Relaxed structures from a DFT study of atomic H adsorbed on Mo(110) precovered with 10.7 Si per nm²

They can include metastable forms and reference structures, such as a clean host or a free molecule. Learned potentials proposed many of the starting structures, and made any amorphous part.

A slab (Mo64Si12), relaxed in rev-vdW-DF2 with the first 32 atoms held:
76
Lattice="10.9074 0 0 -3.6358 10.2836 0 0 0 22.5" pbc="T T F"
Mo 0 0 6
Mo 2.727 0 6
Mo 5.454 0 6
Mo 8.181 0 6
Mo -0.909 2.571 6
Mo 1.818 2.571 6
Mo 4.545 2.571 6
Mo 7.272 2.571 6
Mo -1.818 5.142 6
Mo 0.909 5.142 6
Mo 3.636 5.142 6
Mo 6.363 5.142 6
Mo -2.727 7.713 6
Mo 0 7.713 6
Mo 2.727 7.713 6
Mo 5.454 7.713 6
Mo 0.909 1.285 8.226
Mo 3.636 1.285 8.226
Mo 6.363 1.285 8.226
Mo 9.089 1.285 8.226
Mo 0 3.856 8.226
Mo 2.727 3.856 8.226
Mo 5.454 3.856 8.226
Mo 8.181 3.856 8.226
Mo -0.909 6.427 8.226
Mo 1.818 6.427 8.226
Mo 4.545 6.427 8.226
Mo 7.272 6.427 8.226
Mo -1.818 8.998 8.226
Mo 0.909 8.998 8.226
Mo 3.636 8.998 8.226
Mo 6.363 8.998 8.226
Mo 0.003 0.005 10.437
Mo 5.457 0.005 10.437
Mo 1.812 2.564 10.437
Mo 7.266 2.564 10.437
Mo -1.815 5.147 10.436
Mo 3.639 5.147 10.436
Mo -0.005 7.706 10.437
Mo 5.448 7.706 10.438
Mo 4.539 2.574 10.487
Mo 9.993 2.574 10.487
Mo 0.91 5.14 10.452
Mo 6.364 5.14 10.452
Mo 2.721 7.716 10.487
Mo 8.174 7.716 10.488
Mo -0.908 10.281 10.453
Mo 4.546 10.281 10.453
Mo 0.95 1.256 12.616
Mo 6.404 1.256 12.616
Mo 2.67 3.896 12.573
Mo 8.124 3.897 12.574
Mo -0.868 6.397 12.616
Mo 4.584 6.397 12.615
Mo 0.852 9.038 12.576
Mo 6.306 9.039 12.577
Mo 3.64 1.292 12.745
Mo 9.094 1.293 12.746
Mo -0.003 3.852 12.744
Mo 5.45 3.852 12.744
Mo 1.821 6.434 12.745
Mo 7.275 6.434 12.745
Mo -1.821 8.994 12.745
Mo 3.632 8.993 12.745
Si 2.027 2.57 14.608
Si 7.478 2.57 14.608
Si -1.745 4.945 14.608
Si 3.706 4.944 14.607
Si 0.206 7.71 14.608
Si 5.658 7.708 14.608
Si -3.563 10.09 14.608
Si 1.89 10.09 14.607
Si -0.38 2.2 14.846
Si 5.072 2.2 14.846
Si -2.2 7.338 14.846
Si 3.251 7.339 14.846

A slab (Mo64Si12), relaxed in rev-vdW-DF2 with the first 32 atoms held:
76
Lattice="10.9074 0 0 -3.6358 10.2836 0 0 0 22.5" pbc="T T F"
Mo 0 0 6
Mo 2.727 0 6
Mo 5.454 0 6
Mo 8.181 0 6
Mo -0.909 2.571 6
Mo 1.818 2.571 6
Mo 4.545 2.571 6
Mo 7.272 2.571 6
Mo -1.818 5.142 6
Mo 0.909 5.142 6
Mo 3.636 5.142 6
Mo 6.363 5.142 6
Mo -2.727 7.713 6
Mo 0 7.713 6
Mo 2.727 7.713 6
Mo 5.454 7.713 6
Mo 0.909 1.285 8.226
Mo 3.636 1.285 8.226
Mo 6.363 1.285 8.226
Mo 9.089 1.285 8.226
Mo 0 3.856 8.226
Mo 2.727 3.856 8.226
Mo 5.454 3.856 8.226
Mo 8.181 3.856 8.226
Mo -0.909 6.427 8.226
Mo 1.818 6.427 8.226
Mo 4.545 6.427 8.226
Mo 7.272 6.427 8.226
Mo -1.818 8.998 8.226
Mo 0.909 8.998 8.226
Mo 3.636 8.998 8.226
Mo 6.363 8.998 8.226
Mo 8.179 0.013 10.448
Mo 7.271 2.571 10.439
Mo 6.364 5.129 10.448
Mo -2.721 7.71 10.43
Mo 0 7.713 10.445
Mo 2.721 7.716 10.43
Mo 5.454 7.713 10.414
Mo 0.015 0.01 10.471
Mo 2.747 0.012 10.459
Mo 1.818 2.571 10.476
Mo 4.545 2.582 10.451
Mo 9.999 2.56 10.451
Mo 0.889 5.13 10.459
Mo 3.621 5.132 10.47
Mo 9.087 5.144 10.474
Mo 1.821 10.281 10.475
Mo 1.829 6.421 12.642
Mo 4.576 6.435 12.609
Mo -1.829 9.005 12.642
Mo 6.331 8.991 12.609
Mo 0.899 1.287 12.733
Mo 3.66 1.329 12.656
Mo 6.393 1.323 12.652
Mo 9.091 1.289 12.665
Mo -0.024 3.813 12.656
Mo 8.15 3.819 12.652
Mo 2.737 3.855 12.732
Mo 5.452 3.853 12.665
Mo -0.893 6.458 12.713
Mo 7.279 6.466 12.663
Mo 0.893 8.968 12.713
Mo 3.628 8.96 12.663
Si 5.29 0.216 14.627
Si -1.656 4.927 14.627
Si 7.912 0.197 14.65
Si 10.514 0.17 14.713
Si 2.642 0.252 14.685
Si 0.996 4.889 14.685
Si 6.632 4.944 14.651
Si 4.027 4.973 14.712
Si 3.453 7.423 14.718
Si 7.453 8.003 14.718
Si 1.099 7.261 14.976
Si -1.1 8.164 14.975

A slab (Mo64Si12), relaxed in rev-vdW-DF2 with the first 32 atoms held:
76
Lattice="10.9074 0 0 -3.6358 10.2836 0 0 0 22.5" pbc="T T F"
Mo 0 0 6
Mo 2.727 0 6
Mo 5.454 0 6
Mo 8.181 0 6
Mo -0.909 2.571 6
Mo 1.818 2.571 6
Mo 4.545 2.571 6
Mo 7.272 2.571 6
Mo -1.818 5.142 6
Mo 0.909 5.142 6
Mo 3.636 5.142 6
Mo 6.363 5.142 6
Mo -2.727 7.713 6
Mo 0 7.713 6
Mo 2.727 7.713 6
Mo 5.454 7.713 6
Mo 0.909 1.285 8.226
Mo 3.636 1.285 8.226
Mo 6.363 1.285 8.226
Mo 9.089 1.285 8.226
Mo 0 3.856 8.226
Mo 2.727 3.856 8.226
Mo 5.454 3.856 8.226
Mo 8.181 3.856 8.226
Mo -0.909 6.427 8.226
Mo 1.818 6.427 8.226
Mo 4.545 6.427 8.226
Mo 7.272 6.427 8.226
Mo -1.818 8.998 8.226
Mo 0.909 8.998 8.226
Mo 3.636 8.998 8.226
Mo 6.363 8.998 8.226
Mo 5.45 0.007 10.437
Mo 1.821 2.567 10.434
Mo 7.265 2.567 10.434
Mo -1.817 5.149 10.434
Mo 3.645 5.146 10.44
Mo -0.008 7.714 10.437
Mo 5.454 7.702 10.439
Mo -3.631 10.282 10.434
Mo 2.718 0.006 10.464
Mo 8.185 0.001 10.453
Mo 4.543 2.576 10.486
Mo 9.99 2.577 10.46
Mo 0.91 5.138 10.454
Mo 6.374 5.134 10.473
Mo 2.727 7.713 10.478
Mo 8.175 7.712 10.486
Mo 6.387 1.232 12.602
Mo 0.84 1.333 12.594
Mo 2.707 3.881 12.579
Mo 8.166 3.866 12.601
Mo -0.85 6.422 12.603
Mo 4.609 6.383 12.637
Mo 0.865 9.029 12.562
Mo 6.333 9.009 12.576
Mo 9.067 1.285 12.719
Mo -0.008 3.877 12.719
Mo 1.85 6.433 12.73
Mo 3.641 8.966 12.729
Mo 3.606 1.294 12.786
Mo 5.466 3.829 12.751
Mo 7.301 6.425 12.75
Mo -1.836 9.023 12.786
Si 10.61 0.058 14.59
Si 7.457 2.514 14.584
Si 1.662 2.829 14.59
Si 3.723 4.92 14.638
Si -1.703 4.986 14.584
Si 0.32 7.678 14.618
Si 5.697 7.707 14.639
Si 1.958 9.993 14.618
Si 3.268 7.333 14.84
Si 2.056 0.473 14.851
Si 5.117 2.124 14.851
Si -2.115 7.321 14.852

A slab (HMo64Si12), relaxed in rev-vdW-DF2 with the first 32 atoms held:
77
Lattice="10.9074 0 0 -3.6358 10.2836 0 0 0 22.5" pbc="T T F"
Mo 0 0 6
Mo 2.727 0 6
Mo 5.454 0 6
Mo 8.181 0 6
Mo -0.909 2.571 6
Mo 1.818 2.571 6
Mo 4.545 2.571 6
Mo 7.272 2.571 6
Mo -1.818 5.142 6
Mo 0.909 5.142 6
Mo 3.636 5.142 6
Mo 6.363 5.142 6
Mo -2.727 7.713 6
Mo 0 7.713 6
Mo 2.727 7.713 6
Mo 5.454 7.713 6
Mo 0.909 1.285 8.226
Mo 3.636 1.285 8.226
Mo 6.363 1.285 8.226
Mo 9.089 1.285 8.226
Mo 0 3.856 8.226
Mo 2.727 3.856 8.226
Mo 5.454 3.856 8.226
Mo 8.181 3.856 8.226
Mo -0.909 6.427 8.226
Mo 1.818 6.427 8.226
Mo 4.545 6.427 8.226
Mo 7.272 6.427 8.226
Mo -1.818 8.998 8.226
Mo 0.909 8.998 8.226
Mo 3.636 8.998 8.226
Mo 6.363 8.998 8.226
Mo 8.187 0.009 10.434
Mo 1.814 2.564 10.434
Mo 4.541 2.564 10.428
Mo 9.992 2.567 10.432
Mo 0.914 5.143 10.424
Mo 6.359 5.152 10.443
Mo 8.175 7.705 10.432
Mo -0.899 10.282 10.43
Mo 7.268 2.573 10.459
Mo -1.816 5.144 10.488
Mo 3.643 5.143 10.488
Mo 0.003 7.71 10.457
Mo 2.725 7.703 10.457
Mo 5.448 7.719 10.463
Mo -3.634 10.28 10.486
Mo 1.83 10.277 10.492
Mo 3.596 1.313 12.611
Mo 9.053 1.321 12.618
Mo 0.047 3.834 12.57
Mo 5.506 3.821 12.591
Mo 7.239 6.469 12.619
Mo -1.756 8.959 12.563
Mo 3.699 8.974 12.609
Mo 0.9 1.278 12.731
Mo 6.368 1.3 12.725
Mo 2.701 3.826 12.677
Mo 8.186 3.864 12.746
Mo -0.909 6.418 12.735
Mo 1.771 6.438 12.651
Mo 6.372 9.008 12.738
Mo 4.538 6.414 12.796
Mo 0.913 9.006 12.759
Si 2.657 7.848 14.54
Si 8.021 0.022 14.606
Si -0.96 2.77 14.616
Si 4.41 2.774 14.612
Si 0.802 5.068 14.643
Si 6.238 5.116 14.6
Si -2.79 7.929 14.613
Si -1.154 10.28 14.612
Si 4.891 0.384 14.827
Si 10.423 0.374 14.842
Si 3.277 5.172 14.791
Si 8.611 5.523 14.848
H 2.626 7.886 16.036

A slab (HMo64Si12), relaxed in rev-vdW-DF2 with the first 32 atoms held:
77
Lattice="10.9074 0 0 -3.6358 10.2836 0 0 0 22.5" pbc="T T F"
Mo 0 0 6
Mo 2.727 0 6
Mo 5.454 0 6
Mo 8.181 0 6
Mo -0.909 2.571 6
Mo 1.818 2.571 6
Mo 4.545 2.571 6
Mo 7.272 2.571 6
Mo -1.818 5.142 6
Mo 0.909 5.142 6
Mo 3.636 5.142 6
Mo 6.363 5.142 6
Mo -2.727 7.713 6
Mo 0 7.713 6
Mo 2.727 7.713 6
Mo 5.454 7.713 6
Mo 0.909 1.285 8.226
Mo 3.636 1.285 8.226
Mo 6.363 1.285 8.226
Mo 9.089 1.285 8.226
Mo 0 3.856 8.226
Mo 2.727 3.856 8.226
Mo 5.454 3.856 8.226
Mo 8.181 3.856 8.226
Mo -0.909 6.427 8.226
Mo 1.818 6.427 8.226
Mo 4.545 6.427 8.226
Mo 7.272 6.427 8.226
Mo -1.818 8.998 8.226
Mo 0.909 8.998 8.226
Mo 3.636 8.998 8.226
Mo 6.363 8.998 8.226
Mo 2.733 0.009 10.445
Mo 8.186 0.005 10.433
Mo 4.539 2.562 10.445
Mo 9.995 2.564 10.437
Mo 0.915 5.147 10.437
Mo 6.366 5.149 10.433
Mo 2.724 7.706 10.433
Mo 8.175 7.707 10.432
Mo 1.815 2.573 10.456
Mo 7.268 2.573 10.453
Mo -1.814 5.139 10.484
Mo 3.644 5.139 10.485
Mo -0.003 7.715 10.453
Mo 5.451 7.715 10.455
Mo -3.631 10.277 10.484
Mo 1.821 10.281 10.488
Mo 3.605 1.307 12.646
Mo 9.045 1.32 12.614
Mo 0.037 3.83 12.568
Mo 5.512 3.821 12.573
Mo 1.771 6.458 12.614
Mo 7.228 6.458 12.616
Mo -1.765 8.955 12.573
Mo 3.691 8.959 12.574
Mo 6.36 1.279 12.738
Mo 8.183 3.866 12.742
Mo -0.918 6.422 12.742
Mo 4.538 6.415 12.742
Mo 0.914 9.002 12.738
Mo 6.372 9.009 12.742
Mo 0.887 1.269 12.762
Mo 2.735 3.883 12.762
H 2.285 2.24 13.725
Si 7.981 0.003 14.6
Si 4.646 2.751 14.647
Si 9.922 2.781 14.611
Si 0.685 5.144 14.611
Si 6.15 5.16 14.614
Si 2.657 7.9 14.6
Si 8.093 7.908 14.614
Si -1.047 10.128 14.647
Si 8.559 5.518 14.844
Si 4.973 0.339 14.851
Si 10.368 0.387 14.852
Si 3.091 5.522 14.852

A slab (HMo64Si12), relaxed in rev-vdW-DF2 with the first 32 atoms held:
77
Lattice="10.9074 0 0 -3.6358 10.2836 0 0 0 22.5" pbc="T T F"
Mo 0 0 6
Mo 2.727 0 6
Mo 5.454 0 6
Mo 8.181 0 6
Mo -0.909 2.571 6
Mo 1.818 2.571 6
Mo 4.545 2.571 6
Mo 7.272 2.571 6
Mo -1.818 5.142 6
Mo 0.909 5.142 6
Mo 3.636 5.142 6
Mo 6.363 5.142 6
Mo -2.727 7.713 6
Mo 0 7.713 6
Mo 2.727 7.713 6
Mo 5.454 7.713 6
Mo 0.909 1.285 8.226
Mo 3.636 1.285 8.226
Mo 6.363 1.285 8.226
Mo 9.089 1.285 8.226
Mo 0 3.856 8.226
Mo 2.727 3.856 8.226
Mo 5.454 3.856 8.226
Mo 8.181 3.856 8.226
Mo -0.909 6.427 8.226
Mo 1.818 6.427 8.226
Mo 4.545 6.427 8.226
Mo 7.272 6.427 8.226
Mo -1.818 8.998 8.226
Mo 0.909 8.998 8.226
Mo 3.636 8.998 8.226
Mo 6.363 8.998 8.226
Mo 2.73 0.007 10.429
Mo 8.186 0.007 10.433
Mo 1.815 2.566 10.443
Mo 4.537 2.569 10.443
Mo 9.994 2.564 10.433
Mo 0.923 5.148 10.444
Mo 6.362 5.15 10.443
Mo 2.725 7.697 10.445
Mo 5.457 7.717 10.443
Mo 8.175 7.708 10.429
Mo 7.262 2.578 10.457
Mo -1.813 5.137 10.482
Mo 3.645 5.136 10.494
Mo 0.005 7.709 10.45
Mo -3.633 10.281 10.484
Mo 1.824 10.281 10.482
Mo 3.589 1.298 12.604
Mo 9.043 1.318 12.61
Mo 0.054 3.813 12.551
Mo 5.513 3.815 12.595
Mo 1.762 6.467 12.65
Mo 7.244 6.467 12.604
Mo -1.761 8.958 12.554
Mo 3.695 8.962 12.551
Mo 0.903 1.28 12.746
Mo -0.907 6.418 12.737
Mo 0.919 8.999 12.737
Mo 6.366 9.006 12.746
Mo 6.351 1.281 12.751
Mo 2.734 3.866 12.782
Mo 8.181 3.869 12.751
Mo 4.538 6.418 12.782
Si 4.446 2.713 14.596
Si -0.972 2.78 14.598
Si 0.59 5.115 14.635
Si 6.196 5.188 14.596
Si -2.784 7.922 14.598
Si 2.645 8.022 14.635
Si -1.125 10.268 14.598
Si 4.327 10.274 14.598
Si 4.91 0.34 14.842
Si 10.365 0.384 14.845
Si 3.085 5.531 14.795
Si 8.588 5.541 14.842
H 3.366 5.332 16.251

A slab (Mo64Si12), relaxed in rev-vdW-DF2 with the first 32 atoms held:
76
Lattice="10.9074 0 0 -3.6358 10.2836 0 0 0 22.5" pbc="T T F"
Mo 0 0 6
Mo 2.727 0 6
Mo 5.454 0 6
Mo 8.181 0 6
Mo -0.909 2.571 6
Mo 1.818 2.571 6
Mo 4.545 2.571 6
Mo 7.272 2.571 6
Mo -1.818 5.142 6
Mo 0.909 5.142 6
Mo 3.636 5.142 6
Mo 6.363 5.142 6
Mo -2.727 7.713 6
Mo 0 7.713 6
Mo 2.727 7.713 6
Mo 5.454 7.713 6
Mo 0.909 1.285 8.226
Mo 3.636 1.285 8.226
Mo 6.363 1.285 8.226
Mo 9.089 1.285 8.226
Mo 0 3.856 8.226
Mo 2.727 3.856 8.226
Mo 5.454 3.856 8.226
Mo 8.181 3.856 8.226
Mo -0.909 6.427 8.226
Mo 1.818 6.427 8.226
Mo 4.545 6.427 8.226
Mo 7.272 6.427 8.226
Mo -1.818 8.998 8.226
Mo 0.909 8.998 8.226
Mo 3.636 8.998 8.226
Mo 6.363 8.998 8.226
Mo 2.732 0.006 10.436
Mo 8.185 0.006 10.438
Mo 4.541 2.564 10.437
Mo 9.994 2.565 10.436
Mo 0.913 5.147 10.436
Mo 6.367 5.148 10.437
Mo 2.723 7.706 10.438
Mo 8.176 7.706 10.436
Mo 1.816 2.572 10.452
Mo 7.269 2.573 10.453
Mo -1.813 5.138 10.487
Mo 3.642 5.138 10.488
Mo -0.002 7.714 10.452
Mo 5.451 7.715 10.454
Mo -3.63 10.28 10.487
Mo 1.824 10.279 10.488
Mo 3.594 1.314 12.615
Mo 9.049 1.316 12.615
Mo 0.055 3.817 12.572
Mo 5.509 3.817 12.575
Mo 1.776 6.455 12.615
Mo 7.231 6.457 12.615
Mo -1.761 8.959 12.573
Mo 3.692 8.959 12.578
Mo 0.906 1.28 12.743
Mo 6.359 1.28 12.745
Mo 2.731 3.861 12.743
Mo 8.184 3.862 12.744
Mo -0.913 6.422 12.743
Mo 4.541 6.422 12.745
Mo 0.913 9.003 12.744
Mo 6.367 9.004 12.745
Si 2.518 0.001 14.607
Si 7.976 0.007 14.608
Si 4.473 2.764 14.608
Si 9.927 2.768 14.608
Si 0.699 5.144 14.607
Si 6.158 5.145 14.607
Si -2.796 7.908 14.607
Si 2.651 7.905 14.608
Si 4.924 0.371 14.844
Si 10.382 0.376 14.844
Si 3.104 5.514 14.844
Si 8.564 5.516 14.843
